Relaxed structures: MgAl4O7

One point defect at a time was put into MgAl4O7: O vacancy (site 3 of 4); Mg interstitial. The perfect cell has 48 atoms. Its lattice was held, and the atoms relaxed.

MgAl4O7 (C2/c), relaxed in r2SCAN+rVV10:
{"group": "C2/c", "cell": {"a": 12.288, "b": 8.636, "c": 5.263, "beta": 105.89}, "sites": [["Al", "8f", 0.1203, 0.4376, 0.71], ["Al", "8f", 0.1507, 0.0834, 0.8285], ["Mg", "4e", 0, 0.2138, 0.25], ["O", "4e", 0, 0.4596, 0.25], ["O", "8f", 0.1066, 0.2441, 0.6249], ["O", "8f", 0.1078, 0.0789, 0.1207], ["O", "8f", 0.1988, 0.4419, 0.0521]]}

A neutral O vacancy (site 3 of 4) in MgAl4O7 (C2/c), 48-atom cell, relaxed in HSE06:
47
Lattice="4.716 -4.329 5.0613 4.716 4.329 5.0613 -7.6381 -4.329 5.0557" pbc="T T T"
Al 1.342 0.67 1.745
O 0.392 -2.113 3.16
Al 3.548 0.537 3.981
Al 0.65 -0.643 4.083
O -2.598 -2.112 4.422
O 3.587 2.205 4.425
O 3.559 -3.662 4.455
O 2.332 -0.479 4.773
O 0.935 -3.836 5.314
O -0.293 -0.648 5.602
Al 2.605 -3.604 5.928
Al -0.289 -4.856 6.093
Mg -1.808 -1.825 6.319
Mg 4.362 2.483 6.322
O -1.821 -3.984 6.413
O 4.342 0.331 6.388
Al -3.371 -4.872 6.506
Al 2.793 -0.544 6.488
Al -0.071 0.72 6.694
O 2.858 -4.982 7.006
O 2.863 -2.207 6.964
O -4.552 -3.835 7.315
O 1.61 0.487 7.308
O 0.201 -4.83 7.832
O 6.366 -0.497 7.844
O -1.035 -2.114 8.224
O -1.015 0.675 8.18
Al 1.868 -5.044 8.461
Al -1.02 -3.802 8.62
Al 5.162 0.541 8.636
Mg -2.55 -6.84 8.868
O -2.549 -4.693 8.936
Mg 3.541 -2.442 8.891
O 3.618 -0.33 8.945
Al 2.069 0.556 9.03
Al -0.795 -0.718 9.248
O 2.077 -3.644 9.519
O 0.895 -0.49 9.841
O -0.544 -3.862 10.368
O 4.399 -2.211 10.736
O -1.748 -0.693 10.722
O -1.818 -6.589 10.806
Al 1.117 -3.613 10.997
Al -1.764 -4.892 11.156
O 1.394 -2.212 12.01
O 1.377 -5.004 12.051
Al 0.402 -5.059 13.515

A neutral O vacancy (site 3 of 4) in MgAl4O7 (C2/c), 48-atom cell, relaxed in PBEsol:
47
Lattice="4.7082 -4.3513 5.0437 4.7082 4.3513 5.0437 -7.6641 -4.3513 5.0739" pbc="T T T"
Al 1.327 0.68 1.745
O 0.384 -2.114 3.146
Al 3.535 0.547 3.971
Al 0.634 -0.644 4.077
O 3.559 -3.685 4.44
O -2.613 -2.122 4.442
O 3.581 2.218 4.427
O 2.327 -0.485 4.764
O 0.924 -3.843 5.278
O -0.306 -0.656 5.604
Al 2.589 -3.619 5.91
Al -0.317 -4.877 6.033
Mg -1.828 -1.822 6.322
Mg 4.349 2.508 6.308
O 4.332 0.339 6.448
Al -3.404 -4.904 6.517
O -1.846 -4.003 6.48
Al 2.774 -0.551 6.484
Al -0.093 0.728 6.69
O 2.854 -5 6.995
O 2.851 -2.219 6.961
O -4.577 -3.843 7.32
O 1.599 0.5 7.3
O 0.182 -4.87 7.797
O 6.358 -0.517 7.794
O -1.06 -2.117 8.206
O -1.037 0.685 8.182
Al 1.844 -5.073 8.446
Al -1.056 -3.827 8.563
Al 5.133 0.538 8.556
Mg -2.58 -6.888 8.872
Mg 3.527 -2.474 8.871
O -2.581 -4.721 9.006
O 3.595 -0.337 8.996
Al 2.04 0.564 9.027
Al -0.829 -0.726 9.243
O 2.059 -3.665 9.507
O 0.872 -0.504 9.831
O -0.57 -3.867 10.336
O 4.382 -2.231 10.698
O -1.78 -0.7 10.725
O -1.856 -6.63 10.789
Al 1.086 -3.628 10.982
Al -1.808 -4.914 11.099
O 1.352 -5.027 12.039
O 1.363 -2.225 12.013
Al 0.362 -5.089 13.499

A neutral O vacancy (site 3 of 4) in MgAl4O7 (C2/c), 48-atom cell, relaxed in r2SCAN:
47
Lattice="4.7093 -4.3269 5.064 4.7093 4.3269 5.064 -7.6261 -4.3269 5.0572" pbc="T T T"
Al 1.336 0.672 1.749
O 0.392 -2.11 3.159
Al 3.541 0.537 3.978
Al 0.647 -0.641 4.086
O -2.594 -2.112 4.427
O 3.581 2.204 4.43
O 3.558 -3.657 4.455
O 2.331 -0.486 4.77
O 0.933 -3.828 5.316
O -0.293 -0.653 5.608
Al 2.602 -3.602 5.929
Al -0.288 -4.853 6.093
Mg -1.804 -1.833 6.322
Mg 4.354 2.474 6.326
O -1.819 -3.981 6.432
O 4.335 0.333 6.406
Al -3.369 -4.87 6.501
Al 2.787 -0.545 6.487
Al -0.075 0.72 6.698
O 2.855 -4.984 7.006
O 2.858 -2.207 6.97
O -4.543 -3.828 7.313
O 1.609 0.493 7.305
O 0.202 -4.835 7.836
O 6.359 -0.502 7.847
O -1.031 -2.11 8.225
O -1.015 0.681 8.187
Al 1.868 -5.043 8.464
Al -1.017 -3.8 8.621
Al 5.154 0.54 8.636
Mg -2.545 -6.828 8.873
Mg 3.544 -2.44 8.892
O -2.543 -4.691 8.958
O 3.612 -0.33 8.96
Al 2.063 0.557 9.026
Al -0.798 -0.717 9.253
O 2.079 -3.64 9.522
O 0.895 -0.494 9.839
O -0.54 -3.851 10.373
O 4.393 -2.211 10.739
O -1.746 -0.697 10.731
O -1.813 -6.586 10.808
Al 1.121 -3.61 11.001
Al -1.76 -4.887 11.155
O 1.393 -2.209 12.019
O 1.38 -5.004 12.055
Al 0.405 -5.056 13.519

A neutral O vacancy (site 3 of 4) in MgAl4O7 (C2/c), 48-atom cell, relaxed in r2SCAN+rVV10:
47
Lattice="4.6961 -4.3181 5.0687 4.6961 4.3181 5.0687 -7.5924 -4.3181 5.0506" pbc="T T T"
Al 1.325 0.673 1.753
O 0.393 -2.104 3.157
Al 3.53 0.537 3.982
Al 0.644 -0.64 4.09
O -2.581 -2.108 4.428
O 3.572 2.202 4.437
O 3.55 -3.645 4.454
O 2.326 -0.492 4.772
O 0.933 -3.812 5.32
O -0.289 -0.657 5.614
Al 2.602 -3.594 5.931
Al -0.281 -4.845 6.095
Mg -1.792 -1.838 6.32
Mg 4.342 2.461 6.33
O -1.809 -3.97 6.421
O 4.324 0.335 6.402
Al -3.355 -4.86 6.498
Al 2.78 -0.545 6.489
Al -0.072 0.718 6.702
O 2.851 -4.979 7.004
O 2.856 -2.204 6.975
O -4.522 -3.812 7.311
O 1.61 0.497 7.309
O 0.206 -4.831 7.838
O 6.341 -0.506 7.856
O -1.022 -2.105 8.222
O -1.007 0.684 8.192
Al 1.871 -5.034 8.466
Al -1.002 -3.79 8.626
Al 5.146 0.542 8.647
Mg -2.527 -6.805 8.871
O -2.525 -4.683 8.949
Mg 3.55 -2.434 8.891
O 3.609 -0.334 8.959
Al 2.063 0.554 9.031
Al -0.793 -0.716 9.255
O 2.084 -3.629 9.519
O 0.898 -0.501 9.841
O -0.528 -3.836 10.376
O 4.39 -2.208 10.741
O -1.734 -0.698 10.736
O -1.796 -6.573 10.804
Al 1.133 -3.601 11.002
Al -1.74 -4.877 11.159
O 1.399 -2.205 12.025
O 1.389 -4.997 12.052
Al 0.421 -5.046 13.52

A neutral Mg interstitial in MgAl4O7 (C2/c), 48-atom cell, relaxed in HSE06:
49
Lattice="4.716 -4.329 5.0613 4.716 4.329 5.0613 -7.6381 -4.329 5.0557" pbc="T T T"
Al 1.467 0.816 1.645
Mg 2.642 -2.294 2.845
O 0.47 0.686 3.105
O 0.649 -2.134 3.203
Al 3.485 0.508 3.774
Al 0.677 -0.658 4.212
O 3.482 -3.596 4.265
O -2.493 -2.164 4.369
O 3.62 2.176 4.43
O 2.319 -0.341 4.863
O 0.916 -3.914 5.24
O -0.293 -0.715 5.661
Al 2.586 -3.634 5.845
Al -0.332 -4.923 6.045
Mg -1.795 -1.921 6.325
Mg 4.367 2.5 6.259
O -1.839 -4.045 6.519
Al 2.82 -0.534 6.527
Al -3.51 -4.85 6.621
O 4.368 0.381 6.655
Al -0.049 0.676 6.727
O 2.881 -5.023 6.907
O 2.871 -2.23 6.87
O -4.452 -3.19 7.126
O 1.61 0.422 7.376
O 6.459 -0.389 7.726
O 0.222 -4.877 7.803
O -0.971 -2.096 8.207
O -0.944 0.685 8.234
Al 1.905 -5.126 8.368
Al 5.08 0.445 8.53
Al -0.954 -3.778 8.585
Mg 3.643 -2.531 8.811
Mg -2.4 -6.812 8.854
O 3.593 -0.425 9.038
Al 2.048 0.483 9.09
O -2.466 -4.53 9.19
Al -0.772 -0.733 9.261
O 2.185 -3.727 9.389
O 0.876 -0.52 9.915
O -0.412 -3.786 10.361
O -1.894 -6.499 10.744
O 4.43 -2.288 10.739
O -1.765 -0.614 10.712
Al 1.299 -3.691 10.879
Al -1.78 -4.785 11.005
O 1.559 -2.318 11.93
O 1.511 -5.005 12.011
Al 0.448 -5.197 13.39

A neutral Mg interstitial in MgAl4O7 (C2/c), 48-atom cell, relaxed in PBEsol:
49
Lattice="4.7082 -4.3513 5.0437 4.7082 4.3513 5.0437 -7.6641 -4.3513 5.0739" pbc="T T T"
Al 1.474 0.808 1.639
Mg 2.617 -2.306 2.829
O 0.467 0.699 3.1
O 0.609 -2.14 3.182
Al 3.477 0.535 3.785
Al 0.653 -0.663 4.2
O 3.485 -3.599 4.263
O -2.514 -2.176 4.389
O 3.601 2.198 4.436
O 2.316 -0.372 4.838
O 0.905 -3.921 5.233
O -0.314 -0.724 5.658
Al 2.58 -3.648 5.843
Al -0.35 -4.952 6.019
Mg -1.824 -1.924 6.322
Mg 4.361 2.515 6.265
O -1.855 -4.062 6.528
Al 2.806 -0.545 6.519
Al -3.529 -4.876 6.626
O 4.355 0.38 6.631
Al -0.072 0.683 6.716
O 2.871 -5.047 6.904
O 2.858 -2.243 6.878
O -4.449 -3.23 7.133
O 1.6 0.441 7.355
O 6.453 -0.375 7.704
O 0.194 -4.925 7.79
O -1.005 -2.111 8.186
O -0.957 0.688 8.234
Al 1.88 -5.157 8.362
Al -0.997 -3.808 8.545
Al 5.056 0.451 8.505
Mg 3.622 -2.547 8.792
Mg -2.419 -6.858 8.86
O 3.571 -0.43 9.033
Al 2.019 0.488 9.08
O -2.517 -4.571 9.172
Al -0.804 -0.751 9.25
O 2.16 -3.743 9.377
O 0.859 -0.551 9.895
O -0.45 -3.797 10.337
O -1.908 -6.532 10.746
O 4.408 -2.305 10.697
O -1.816 -0.612 10.694
Al 1.267 -3.695 10.87
Al -1.808 -4.808 10.999
O 1.538 -2.318 11.941
O 1.478 -5.022 12.004
Al 0.421 -5.201 13.397

A neutral Mg interstitial in MgAl4O7 (C2/c), 48-atom cell, relaxed in r2SCAN:
49
Lattice="4.7093 -4.3269 5.064 4.7093 4.3269 5.064 -7.6261 -4.3269 5.0572" pbc="T T T"
Al 1.463 0.815 1.645
Mg 2.635 -2.3 2.842
O 0.469 0.69 3.108
O 0.64 -2.13 3.2
Al 3.477 0.505 3.771
Al 0.667 -0.658 4.214
O 3.485 -3.588 4.269
O -2.49 -2.166 4.376
O 3.612 2.171 4.433
O 2.313 -0.35 4.86
O 0.917 -3.905 5.245
O -0.298 -0.72 5.668
Al 2.589 -3.631 5.85
Al -0.329 -4.921 6.046
Mg -1.796 -1.927 6.328
Mg 4.361 2.49 6.266
O -1.834 -4.044 6.53
Al 2.814 -0.535 6.524
Al -3.506 -4.847 6.622
O 4.36 0.381 6.658
Al -0.052 0.676 6.73
O 2.88 -5.024 6.911
O 2.869 -2.229 6.879
O -4.438 -3.189 7.118
O 1.609 0.426 7.375
O 6.453 -0.383 7.733
O 0.222 -4.885 7.809
O -0.971 -2.094 8.207
O -0.94 0.69 8.242
Al 1.905 -5.126 8.372
Al 5.069 0.447 8.538
Al -0.953 -3.778 8.584
Mg 3.639 -2.522 8.815
Mg -2.391 -6.796 8.858
O 3.587 -0.425 9.05
Al 2.04 0.481 9.09
O -2.465 -4.533 9.193
Al -0.775 -0.734 9.265
O 2.186 -3.722 9.39
O 0.876 -0.531 9.917
O -0.41 -3.775 10.365
O 4.429 -2.29 10.739
O -1.769 -0.614 10.717
O -1.891 -6.494 10.752
Al 1.304 -3.685 10.883
Al -1.775 -4.779 11.013
O 1.568 -2.313 11.938
O 1.514 -5 12.016
Al 0.455 -5.19 13.4

A neutral Mg interstitial in MgAl4O7 (C2/c), 48-atom cell, relaxed in r2SCAN+rVV10:
49
Lattice="4.6961 -4.3181 5.0687 4.6961 4.3181 5.0687 -7.5924 -4.3181 5.0506" pbc="T T T"
Al 1.462 0.811 1.648
Mg 2.625 -2.298 2.838
O 0.474 0.694 3.113
O 0.634 -2.125 3.198
Al 3.463 0.504 3.771
Al 0.663 -0.658 4.216
O 3.481 -3.576 4.27
O -2.477 -2.161 4.378
O 3.602 2.165 4.44
O 2.309 -0.358 4.861
O 0.918 -3.892 5.247
O -0.296 -0.723 5.672
Al 2.589 -3.624 5.852
Al -0.32 -4.914 6.048
Mg -1.786 -1.931 6.326
Mg 4.35 2.476 6.273
O -1.82 -4.034 6.527
Al 2.808 -0.536 6.526
Al -3.487 -4.834 6.617
O 4.35 0.381 6.662
Al -0.051 0.674 6.732
O 2.877 -5.017 6.912
O 2.865 -2.226 6.887
O -4.404 -3.168 7.111
O 1.609 0.432 7.375
O 6.438 -0.383 7.741
O 0.225 -4.885 7.812
O -0.961 -2.089 8.203
O -0.929 0.694 8.248
Al 1.907 -5.119 8.375
Al 5.056 0.446 8.546
Al -0.941 -3.77 8.585
Mg 3.635 -2.511 8.816
Mg -2.373 -6.77 8.858
O 3.579 -0.429 9.053
Al 2.037 0.479 9.09
O -2.45 -4.532 9.187
Al -0.769 -0.734 9.266
O 2.187 -3.711 9.387
O 0.88 -0.538 9.918
O -0.4 -3.758 10.367
O 4.424 -2.288 10.739
O -1.758 -0.616 10.718
O -1.874 -6.482 10.753
Al 1.315 -3.672 10.884
Al -1.755 -4.77 11.016
O 1.579 -2.303 11.944
O 1.525 -4.985 12.017
Al 0.471 -5.181 13.403
